Relaxed structures from a DFT study of interstitial N in SiC (P63mc)

They can include metastable forms and reference structures, such as a clean host or a free molecule. Learned potentials proposed many of the starting structures, and made any amorphous part.

A periodic cell (C200NSi200, charge +1), relaxed in r2SCAN:
401
Lattice="15.3894 0 0 -7.6947 13.3276 0 0 0 20.1543" pbc="T T T"
Si 0 -0.001 -0.001
Si 3.077 0 0
Si 6.156 0.002 0.001
Si 9.233 0.002 0.001
Si 12.312 0 0
Si 4.617 2.667 0
Si 7.694 2.667 0.003
Si 10.772 2.667 0
Si 6.156 5.332 0
Si 9.233 5.332 0
Si 7.694 7.997 0
Si -6.156 10.661 0.001
Si 6.156 10.661 0.001
C 0 0.001 1.888
C 3.076 0.003 1.889
C 6.155 0.005 1.89
C 9.234 0.005 1.889
C 12.312 0.003 1.889
C -1.539 2.669 1.884
C 1.538 2.669 1.884
C 4.616 2.67 1.889
C 7.694 2.669 1.892
C 10.772 2.67 1.889
C -3.08 5.336 1.883
C 0 5.339 1.881
C 3.079 5.336 1.883
C 6.155 5.335 1.889
C 9.233 5.335 1.889
C -4.618 8 1.887
C -1.544 8.006 1.876
C 1.543 8.006 1.876
C 4.617 8 1.887
C 7.694 7.999 1.889
C -6.157 10.664 1.89
C -3.08 10.668 1.886
C 0 10.669 1.884
C 3.08 10.668 1.886
C 6.156 10.664 1.89
Si 0 1.779 2.51
Si 3.078 1.781 2.514
Si 6.155 1.782 2.52
Si 9.234 1.782 2.52
Si 12.31 1.781 2.513
Si -1.542 4.448 2.504
Si 1.541 4.448 2.504
Si 4.617 4.447 2.517
Si 7.694 4.447 2.519
Si 10.772 4.447 2.517
Si -3.078 7.113 2.512
Si 0 7.128 2.491
Si 3.078 7.114 2.512
Si 6.155 7.112 2.518
Si 9.234 7.112 2.518
Si -4.617 9.777 2.517
Si -1.54 9.783 2.51
Si 1.54 9.783 2.51
Si 4.616 9.777 2.517
Si 7.694 9.776 2.519
Si -6.156 12.441 2.518
Si -3.079 12.444 2.516
Si 0 12.446 2.517
Si 3.078 12.444 2.516
Si 6.156 12.441 2.518
C 0 1.779 4.408
C 3.078 1.783 4.411
C 6.154 1.786 4.418
C 9.235 1.786 4.418
C 12.311 1.783 4.411
C 4.615 4.449 4.415
C 7.694 4.449 4.416
C 10.774 4.449 4.415
C -1.538 4.452 4.399
C 1.538 4.452 4.399
C -3.076 7.115 4.411
C 0 7.148 4.375
C 3.076 7.115 4.411
C 6.155 7.113 4.415
C 9.234 7.113 4.415
C -4.617 9.779 4.414
C -1.541 9.791 4.405
C 1.54 9.791 4.405
C 4.616 9.779 4.414
C 7.694 9.777 4.416
C -6.156 12.443 4.416
C -3.079 12.449 4.413
C 3.079 12.449 4.412
C 6.156 12.443 4.416
C 0 12.451 4.413
Si 0 0.001 5.035
Si 3.077 0.005 5.034
Si 6.155 0.009 5.036
Si 9.234 0.009 5.036
Si 12.311 0.005 5.034
Si -1.541 2.669 5.014
Si 1.541 2.669 5.014
Si 4.614 2.673 5.039
Si 7.694 2.673 5.038
Si 10.774 2.673 5.039
Si -3.077 5.338 5.03
Si 3.077 5.338 5.03
Si 6.155 5.336 5.036
Si 9.234 5.336 5.036
Si 0 5.381 4.961
Si -4.617 8.002 5.034
Si -1.541 8.019 5.019
Si 1.54 8.019 5.019
Si 4.616 8.002 5.034
Si 7.694 8 5.036
Si -6.156 10.664 5.036
Si -3.079 10.673 5.031
Si 0 10.676 5.03
Si 3.079 10.673 5.031
Si 6.155 10.664 5.036
C 0 5.435 6.821
C 3.074 0.009 6.926
C 6.154 0.01 6.927
C 9.235 0.01 6.927
C 12.314 0.009 6.925
C -1.524 2.678 6.92
C 1.522 2.678 6.92
C 4.605 2.674 6.934
C 7.694 2.672 6.93
C 10.784 2.674 6.934
C -3.073 5.336 6.929
C 3.073 5.336 6.929
C 6.154 5.334 6.928
C 9.235 5.334 6.928
C -4.615 8 6.926
C -1.543 8.03 6.909
C 1.542 8.03 6.909
C 4.615 8 6.926
C 7.694 7.997 6.927
C -6.155 10.663 6.928
C -3.08 10.677 6.922
C 0 10.681 6.921
C 3.079 10.677 6.921
C 6.155 10.663 6.928
C -7.695 13.326 6.933
Si -0.001 3.674 7.339
Si -1.55 6.264 7.523
Si 1.549 6.264 7.522
Si -3.083 8.904 7.549
Si 0 8.909 7.547
Si 3.082 8.904 7.549
Si 1.534 0.887 7.552
Si 4.615 0.894 7.557
Si 7.694 0.895 7.557
Si 10.774 0.894 7.557
Si 13.854 0.887 7.552
Si 3.059 3.559 7.563
Si 6.152 3.558 7.558
Si 9.237 3.558 7.558
Si 12.329 3.558 7.563
Si 4.616 6.223 7.556
Si 7.694 6.22 7.557
Si 10.773 6.223 7.556
Si 6.155 8.883 7.556
Si 9.233 8.883 7.556
Si 7.694 11.543 7.558
Si -4.618 11.555 7.554
Si -1.541 11.562 7.554
Si 1.54 11.562 7.554
Si 4.618 11.554 7.554
N -0.002 4.105 9.025
C -1.571 6.303 9.429
C 1.571 6.304 9.428
C -3.09 8.904 9.446
C 0 8.91 9.447
C 3.09 8.904 9.446
C 1.562 0.796 9.454
C 13.826 0.795 9.454
C 4.617 0.885 9.457
C 7.694 0.891 9.455
C 10.772 0.885 9.457
C 3.051 3.537 9.472
C 12.338 3.537 9.472
C 6.153 3.553 9.456
C 9.236 3.553 9.456
C 4.609 6.21 9.452
C 7.695 6.213 9.454
C 10.781 6.21 9.452
C 6.154 8.871 9.452
C 9.235 8.871 9.452
C -4.612 11.528 9.452
C 4.611 11.528 9.452
C 7.694 11.519 9.455
C -1.541 11.558 9.453
C 1.54 11.558 9.452
C 0 3.045 9.814
Si 0 5.564 10.018
Si 6.16 0.001 10.08
Si 9.229 0.001 10.08
Si 4.627 2.66 10.086
Si 7.694 2.664 10.08
Si 10.762 2.659 10.086
Si -3.064 5.335 10.077
Si 3.064 5.335 10.078
Si 6.154 5.329 10.078
Si 9.235 5.329 10.078
Si -4.615 7.992 10.075
Si 4.614 7.992 10.075
Si 7.695 7.987 10.077
Si -1.556 8.054 10.072
Si 1.556 8.054 10.072
Si 6.151 10.642 10.079
Si 9.238 10.642 10.079
Si -3.075 10.663 10.078
Si 0 10.679 10.076
Si 3.075 10.663 10.078
Si -4.584 13.278 10.086
Si 4.583 13.277 10.086
Si 7.694 13.273 10.09
Si 1.697 2.481 10.209
Si 13.692 2.48 10.208
C 0 5.296 11.895
C 4.62 2.657 11.976
C 7.694 2.663 11.968
C 10.769 2.657 11.975
C -3.074 5.325 11.962
C 3.074 5.325 11.962
C 6.154 5.326 11.967
C 9.235 5.326 11.966
C -1.539 7.997 11.96
C 1.538 7.997 11.96
C 4.614 7.99 11.964
C 7.694 7.989 11.966
C 10.775 7.99 11.964
C -3.074 10.654 11.967
C 0 10.662 11.966
C 3.074 10.654 11.967
C 6.153 10.651 11.968
C 9.236 10.651 11.968
C -4.607 13.31 11.977
C -1.538 13.324 11.97
C 1.537 13.324 11.97
C 4.607 13.31 11.977
C 7.694 13.309 11.975
C 1.57 2.619 12.055
C 13.82 2.619 12.054
Si 0 1.739 12.642
Si 3.116 1.745 12.65
Si 12.273 1.745 12.649
Si 6.163 1.771 12.605
Si 9.226 1.771 12.605
Si -1.548 4.43 12.591
Si 1.548 4.43 12.591
Si 4.619 4.437 12.601
Si 7.695 4.439 12.6
Si 10.77 4.437 12.6
Si -3.077 7.105 12.595
Si 0 7.104 12.581
Si 3.077 7.105 12.595
Si 6.155 7.103 12.598
Si 9.234 7.103 12.598
Si -4.614 9.765 12.599
Si -1.536 9.772 12.601
Si 1.535 9.772 12.601
Si 4.613 9.765 12.599
Si 7.694 9.764 12.6
Si -6.149 12.421 12.607
Si -3.068 12.425 12.607
Si 0 12.436 12.602
Si 3.068 12.425 12.607
Si 6.149 12.421 12.607
C 0 1.761 14.517
C 3.091 1.762 14.524
C 6.158 1.772 14.498
C 9.231 1.772 14.498
C 12.298 1.762 14.524
C -1.535 4.435 14.484
C 1.535 4.435 14.484
C 4.615 4.436 14.494
C 7.694 4.439 14.493
C 10.774 4.436 14.494
C -3.077 7.102 14.488
C 0 7.093 14.475
C 3.077 7.102 14.488
C 6.155 7.103 14.492
C 9.234 7.103 14.492
C -4.615 9.767 14.493
C -1.537 9.767 14.493
C 1.536 9.767 14.493
C 4.615 9.767 14.493
C 7.694 9.768 14.494
C -6.154 12.431 14.5
C -3.074 12.431 14.499
C 0 12.435 14.496
C 3.073 12.431 14.499
C 6.153 12.431 14.5
Si 1.543 2.657 15.125
Si 4.626 2.662 15.13
Si 7.694 2.663 15.122
Si 10.763 2.662 15.13
Si 13.846 2.657 15.125
Si 0 5.323 15.115
Si 3.077 5.326 15.114
Si 6.156 5.328 15.118
Si 9.233 5.328 15.118
Si 12.312 5.326 15.114
Si -1.539 7.99 15.11
Si 1.538 7.99 15.11
Si 4.616 7.991 15.116
Si 7.694 7.991 15.117
Si 10.772 7.991 15.116
Si -3.076 10.654 15.12
Si 0 10.658 15.119
Si 3.076 10.654 15.12
Si 6.154 10.653 15.12
Si 9.234 10.653 15.12
Si -4.612 13.312 15.133
Si -1.537 13.323 15.122
Si 1.536 13.323 15.122
Si 4.611 13.312 15.133
Si 7.694 13.312 15.131
C 1.54 2.663 17.009
C 4.62 2.664 17.013
C 7.694 2.664 17.009
C 10.769 2.664 17.013
C 13.849 2.663 17.008
C 0 5.327 17
C 3.077 5.327 17.001
C 6.156 5.328 17.005
C 9.233 5.328 17.005
C 12.312 5.327 17.001
C -1.538 7.992 16.998
C 1.537 7.992 16.998
C 4.616 7.993 17.003
C 7.694 7.993 17.005
C 10.773 7.993 17.003
C -3.078 10.658 17.006
C 0 10.66 17.005
C 3.077 10.658 17.006
C 6.155 10.657 17.007
C 9.234 10.657 17.007
C -4.616 13.321 17.015
C -1.539 13.326 17.008
C 1.538 13.326 17.008
C 4.615 13.321 17.014
C 7.694 13.321 17.013
Si 1.539 0.884 17.64
Si 4.618 0.886 17.641
Si 7.694 0.887 17.64
Si 10.771 0.886 17.641
Si 13.85 0.884 17.64
Si 0 3.552 17.636
Si 3.079 3.552 17.638
Si 6.157 3.554 17.641
Si 9.231 3.554 17.641
Si 12.31 3.552 17.638
Si -1.539 6.217 17.631
Si 1.539 6.217 17.631
Si 4.617 6.217 17.634
Si 7.694 6.217 17.636
Si 10.772 6.217 17.634
Si -3.078 8.882 17.632
Si 0 8.883 17.631
Si 3.077 8.882 17.632
Si 6.155 8.881 17.636
Si 9.233 8.881 17.636
Si -4.617 11.544 17.64
Si -1.539 11.549 17.637
Si 1.539 11.549 17.637
Si 4.617 11.544 17.64
Si 7.694 11.544 17.64
C 1.538 0.888 19.532
C 4.616 0.889 19.534
C 7.694 0.89 19.533
C 10.773 0.889 19.534
C 13.85 0.888 19.532
C 0 3.555 19.529
C 3.078 3.555 19.531
C 6.156 3.555 19.534
C 9.232 3.555 19.534
C 12.311 3.555 19.531
C -1.54 6.221 19.525
C 1.539 6.221 19.525
C 4.617 6.22 19.528
C 7.694 6.22 19.531
C 10.772 6.22 19.528
C -3.08 8.886 19.525
C 0 8.887 19.525
C 3.079 8.886 19.525
C 6.156 8.884 19.531
C 9.233 8.884 19.531
C -4.618 11.55 19.533
C 4.618 11.55 19.533
C 7.694 11.549 19.533
C -1.54 11.552 19.531
C 1.539 11.552 19.531
Si -3.079 5.333 20.149
Si 0 5.334 20.146
Si 3.079 5.333 20.149
Si -1.541 8 20.144
Si 1.541 8 20.144
Si 0 10.664 20.15
Si -1.539 2.666 20.15
Si 1.539 2.666 20.15
Si -4.617 7.997 20.151
Si 4.617 7.997 20.151
Si -3.079 10.663 20.152
Si 3.078 10.663 20.152

A periodic cell (C200NSi200, net moment 1 μB), relaxed in r2SCAN:
401
Lattice="15.3894 0 0 -7.6947 13.3276 0 0 0 20.1543" pbc="T T T"
Si -0.001 0.002 0.002
Si 3.078 0.002 0.002
Si 6.156 0.001 0.001
Si 9.233 0 0.001
Si 12.31 0.001 0.001
Si -1.539 2.668 0.001
Si 1.538 2.668 0.004
Si 4.616 2.668 0.001
Si -0.001 5.333 0
Si 3.077 5.333 0
Si 1.538 7.997 0
Si 0 10.662 0.002
Si 3.077 10.662 0.002
C -0.001 0.007 1.89
C 3.078 0.007 1.89
C 6.157 0.005 1.89
C 9.233 0.003 1.889
C 12.309 0.005 1.89
C -1.54 2.671 1.889
C 1.538 2.67 1.892
C 4.617 2.671 1.889
C 7.695 2.67 1.884
C 10.772 2.67 1.884
C -3.077 5.338 1.882
C -0.001 5.336 1.89
C 3.078 5.336 1.89
C 6.154 5.338 1.882
C 9.233 5.342 1.878
C -4.612 8.009 1.872
C -1.539 8.002 1.886
C 1.538 8 1.889
C 4.616 8.002 1.886
C 7.689 8.009 1.872
C -6.156 10.671 1.883
C -3.076 10.67 1.886
C 0 10.666 1.891
C 3.077 10.666 1.891
C 6.153 10.67 1.886
Si -0.002 1.784 2.522
Si 3.079 1.784 2.522
Si 6.156 1.783 2.517
Si 9.233 1.781 2.515
Si 12.311 1.783 2.517
Si -1.54 4.448 2.519
Si 1.538 4.448 2.521
Si 4.617 4.448 2.519
Si 7.692 4.449 2.506
Si 10.774 4.449 2.506
Si -3.079 7.115 2.513
Si -0.001 7.113 2.519
Si 3.078 7.113 2.519
Si 6.156 7.115 2.513
Si 9.233 7.132 2.488
Si -4.616 9.785 2.51
Si -1.539 9.779 2.518
Si 1.538 9.777 2.521
Si 4.616 9.779 2.518
Si 7.693 9.785 2.51
Si -6.156 12.448 2.518
Si -3.077 12.446 2.519
Si 0 12.444 2.522
Si 3.077 12.444 2.522
Si 6.154 12.446 2.519
C -0.003 1.788 4.419
C 3.08 1.788 4.419
C 6.156 1.786 4.412
C 9.233 1.782 4.41
C 12.31 1.786 4.412
C -1.542 4.451 4.415
C 1.538 4.45 4.416
C 4.619 4.451 4.415
C 7.696 4.455 4.397
C 10.771 4.455 4.397
C -3.081 7.118 4.41
C -0.002 7.114 4.415
C 3.078 7.114 4.415
C 6.158 7.118 4.41
C 9.233 7.157 4.364
C -4.615 9.795 4.403
C -1.54 9.781 4.414
C 1.538 9.778 4.417
C 4.617 9.781 4.414
C 7.692 9.795 4.403
C 0.001 12.445 4.418
C 3.076 12.445 4.418
C -6.156 12.454 4.413
C -3.076 12.452 4.413
C 6.153 12.452 4.413
Si -0.002 0.011 5.038
Si 3.079 0.011 5.038
Si 6.157 0.009 5.04
Si 9.233 0.007 5.044
Si 12.309 0.009 5.04
Si -1.544 2.675 5.043
Si 1.538 2.674 5.041
Si 4.621 2.675 5.043
Si 7.694 2.673 5.025
Si 10.772 2.673 5.025
Si -3.082 5.339 5.034
Si -0.002 5.337 5.039
Si 3.079 5.337 5.039
Si 6.159 5.339 5.034
Si 9.233 5.392 4.959
Si -4.618 8.023 5.019
Si -1.541 8.004 5.036
Si 1.538 8.001 5.038
Si 4.618 8.004 5.036
Si 7.694 8.023 5.019
Si -6.156 10.679 5.031
Si -3.077 10.676 5.033
Si -0.001 10.667 5.04
Si 3.077 10.667 5.04
Si 6.154 10.676 5.033
C 9.233 5.453 6.797
C -0.003 0.013 6.928
C 3.079 0.013 6.928
C 6.16 0.012 6.928
C 9.233 0.002 6.939
C 12.306 0.012 6.928
C 1.538 2.674 6.931
C 4.629 2.676 6.936
C 7.712 2.682 6.922
C 10.754 2.682 6.922
C 13.837 2.676 6.936
C -0.003 5.335 6.928
C 3.08 5.335 6.928
C 6.162 5.339 6.928
C 12.305 5.339 6.928
C -4.613 8.037 6.907
C -1.542 8.002 6.926
C 1.538 7.998 6.927
C 4.618 8.002 6.926
C 7.69 8.037 6.907
C -6.156 10.684 6.92
C -3.076 10.68 6.921
C -0.001 10.664 6.93
C 3.078 10.664 6.93
C 6.153 10.68 6.921
Si 9.233 3.696 7.368
Si 7.69 6.266 7.523
Si 10.776 6.266 7.523
Si 9.233 8.911 7.547
Si 1.538 0.897 7.559
Si 4.621 0.896 7.561
Si 7.701 0.895 7.571
Si 10.766 0.895 7.571
Si 13.845 0.896 7.561
Si -0.006 3.558 7.56
Si 3.083 3.558 7.56
Si 6.181 3.56 7.569
Si 12.285 3.56 7.569
Si -1.544 6.223 7.557
Si 1.538 6.22 7.558
Si 4.62 6.223 7.557
Si -3.075 8.906 7.55
Si -0.001 8.885 7.558
Si 3.078 8.885 7.558
Si 6.152 8.906 7.55
Si 1.538 11.548 7.563
Si -4.616 11.564 7.555
Si -1.538 11.558 7.558
Si 4.615 11.558 7.558
Si 7.692 11.564 7.555
N 9.233 4.163 8.988
C 7.658 6.32 9.428
C 10.809 6.32 9.427
C -3.066 8.907 9.446
C 6.142 8.907 9.446
C 9.233 8.914 9.447
C 7.653 0.777 9.466
C 10.814 0.777 9.466
C 1.538 0.891 9.456
C 4.616 0.882 9.459
C 13.851 0.882 9.459
C 6.187 3.535 9.473
C 12.28 3.535 9.473
C -0.005 3.55 9.457
C 3.082 3.55 9.457
C -1.548 6.209 9.452
C 1.538 6.211 9.454
C 4.625 6.209 9.452
C -0.001 8.869 9.453
C 3.078 8.869 9.453
C -1.55 11.52 9.454
C 1.538 11.516 9.457
C 4.627 11.52 9.454
C -4.616 11.559 9.453
C 7.693 11.559 9.453
C 9.233 3.031 9.77
Si 9.233 5.547 9.993
Si 0.002 0.002 10.081
Si 3.075 0.002 10.081
Si 1.538 2.664 10.079
Si 4.618 2.66 10.085
Si 13.849 2.66 10.085
Si -0.005 5.327 10.077
Si 3.082 5.327 10.077
Si 6.178 5.334 10.071
Si 12.288 5.334 10.071
Si -1.544 7.99 10.073
Si 1.538 7.986 10.076
Si 4.621 7.99 10.073
Si -4.599 8.054 10.071
Si 7.676 8.054 10.071
Si -0.006 10.641 10.078
Si 3.082 10.641 10.078
Si -6.156 10.679 10.075
Si -3.082 10.661 10.078
Si 6.159 10.661 10.078
Si -1.57 13.271 10.088
Si 1.538 13.278 10.086
Si 4.647 13.271 10.088
Si 7.582 2.484 10.192
Si 10.885 2.484 10.192
C 9.233 5.296 11.886
C 1.538 2.661 11.969
C 4.613 2.654 11.977
C 13.854 2.654 11.977
C -0.002 5.324 11.966
C 3.079 5.324 11.966
C 6.16 5.323 11.959
C 12.306 5.323 11.959
C -4.619 7.997 11.961
C -1.543 7.988 11.963
C 1.538 7.987 11.966
C 4.62 7.988 11.963
C 7.695 7.997 11.961
C -0.003 10.648 11.969
C 3.08 10.648 11.969
C -6.156 10.661 11.967
C -3.084 10.652 11.969
C 6.161 10.652 11.969
C -7.693 13.323 11.972
C -4.62 13.323 11.972
C -1.554 13.304 11.982
C 1.538 13.305 11.976
C 4.631 13.304 11.982
C 7.653 2.607 12.052
C 10.813 2.607 12.052
Si 6.123 1.743 12.648
Si 9.233 1.744 12.631
Si 12.344 1.743 12.648
Si 0.005 1.771 12.603
Si 3.072 1.771 12.603
Si -1.541 4.434 12.596
Si 1.538 4.438 12.597
Si 4.618 4.434 12.596
Si 7.69 4.417 12.576
Si 10.776 4.417 12.576
Si -3.082 7.101 12.591
Si -0.002 7.101 12.595
Si 3.079 7.101 12.595
Si 6.159 7.101 12.591
Si 9.233 7.094 12.573
Si -4.622 9.769 12.6
Si -1.544 9.764 12.598
Si 1.538 9.763 12.598
Si 4.621 9.764 12.598
Si 7.699 9.769 12.6
Si -6.156 12.435 12.601
Si -3.088 12.423 12.608
Si -0.007 12.422 12.605
Si 3.084 12.422 12.605
Si 6.165 12.423 12.608
C 0.003 1.771 14.498
C 3.074 1.771 14.498
C 6.138 1.758 14.527
C 9.233 1.759 14.515
C 12.328 1.758 14.527
C -1.541 4.434 14.493
C 1.538 4.437 14.493
C 4.618 4.434 14.493
C 7.698 4.432 14.48
C 10.768 4.432 14.48
C -3.079 7.1 14.487
C -0.001 7.102 14.491
C 3.078 7.102 14.491
C 6.156 7.1 14.487
C 9.233 7.091 14.473
C -4.62 9.766 14.494
C -1.542 9.766 14.493
C 1.538 9.766 14.494
C 4.619 9.766 14.493
C 7.697 9.766 14.494
C -6.156 12.433 14.497
C -3.084 12.428 14.501
C -0.004 12.43 14.501
C 3.08 12.43 14.501
C 6.161 12.428 14.501
Si -1.532 2.659 15.129
Si 1.538 2.661 15.12
Si 4.609 2.659 15.129
Si 7.69 2.654 15.119
Si 10.776 2.654 15.119
Si -0.001 5.326 15.115
Si 3.078 5.326 15.115
Si 6.159 5.323 15.109
Si 9.233 5.318 15.108
Si 12.308 5.323 15.109
Si -1.541 7.989 15.113
Si 1.538 7.99 15.115
Si 4.618 7.989 15.113
Si 7.696 7.987 15.107
Si 10.77 7.987 15.107
Si -3.081 10.653 15.119
Si -0.002 10.653 15.119
Si 3.079 10.653 15.119
Si 6.158 10.653 15.119
Si 9.233 10.657 15.118
Si -7.693 13.322 15.122
Si -4.62 13.322 15.122
Si -1.546 13.312 15.132
Si 1.538 13.313 15.128
Si 4.623 13.312 15.132
C -1.536 2.664 17.014
C 1.538 2.664 17.009
C 4.612 2.664 17.014
C 7.693 2.662 17.007
C 10.774 2.662 17.007
C 0 5.328 17.005
C 3.077 5.328 17.005
C 6.156 5.326 17
C 9.233 5.326 16.998
C 12.31 5.326 17
C -1.54 7.992 17.002
C 1.538 7.992 17.004
C 4.617 7.992 17.002
C 7.696 7.991 16.997
C 10.77 7.991 16.997
C -3.079 10.658 17.006
C -0.001 10.656 17.007
C 3.078 10.656 17.007
C 6.156 10.658 17.006
C 9.233 10.66 17.005
C -7.695 13.326 17.009
C -4.618 13.326 17.009
C -1.541 13.319 17.016
C 1.538 13.32 17.013
C 4.618 13.319 17.016
Si 1.538 0.887 17.64
Si 4.615 0.886 17.641
Si 7.694 0.884 17.639
Si 10.772 0.884 17.639
Si 13.851 0.886 17.641
Si 0.001 3.553 17.641
Si 3.076 3.553 17.641
Si 6.155 3.552 17.636
Si 9.233 3.55 17.633
Si 12.312 3.552 17.636
Si -1.54 6.216 17.632
Si 1.538 6.217 17.635
Si 4.617 6.216 17.632
Si 7.695 6.216 17.629
Si 10.772 6.216 17.629
Si -3.079 8.881 17.631
Si -0.001 8.88 17.635
Si 3.078 8.88 17.635
Si 6.156 8.881 17.631
Si 9.233 8.882 17.629
Si -4.617 11.548 17.637
Si -1.539 11.544 17.641
Si 1.538 11.544 17.64
Si 4.616 11.544 17.641
Si 7.694 11.548 17.637
C 1.538 0.89 19.534
C 4.617 0.89 19.535
C 7.695 0.889 19.532
C 10.772 0.889 19.532
C 13.85 0.89 19.535
C 0 3.556 19.535
C 3.076 3.556 19.535
C 6.155 3.555 19.53
C 9.233 3.555 19.527
C 12.311 3.555 19.53
C -1.539 6.22 19.527
C 1.538 6.22 19.531
C 4.616 6.22 19.527
C 7.694 6.221 19.523
C 10.773 6.221 19.523
C -3.076 8.887 19.524
C 0 8.885 19.531
C 3.077 8.885 19.531
C 6.153 8.887 19.524
C 9.233 8.887 19.524
C 1.538 11.549 19.534
C -4.616 11.553 19.531
C -1.538 11.55 19.534
C 4.615 11.55 19.534
C 7.693 11.553 19.531
Si -3.078 5.334 20.149
Si 6.155 5.334 20.149
Si 9.233 5.334 20.146
Si -4.615 8.001 20.143
Si 7.691 8.001 20.143
Si -6.156 10.665 20.15
Si 7.694 2.667 20.151
Si 10.772 2.667 20.151
Si -1.539 7.998 20.151
Si 4.616 7.998 20.151
Si -3.077 10.664 20.152
Si 6.154 10.664 20.152
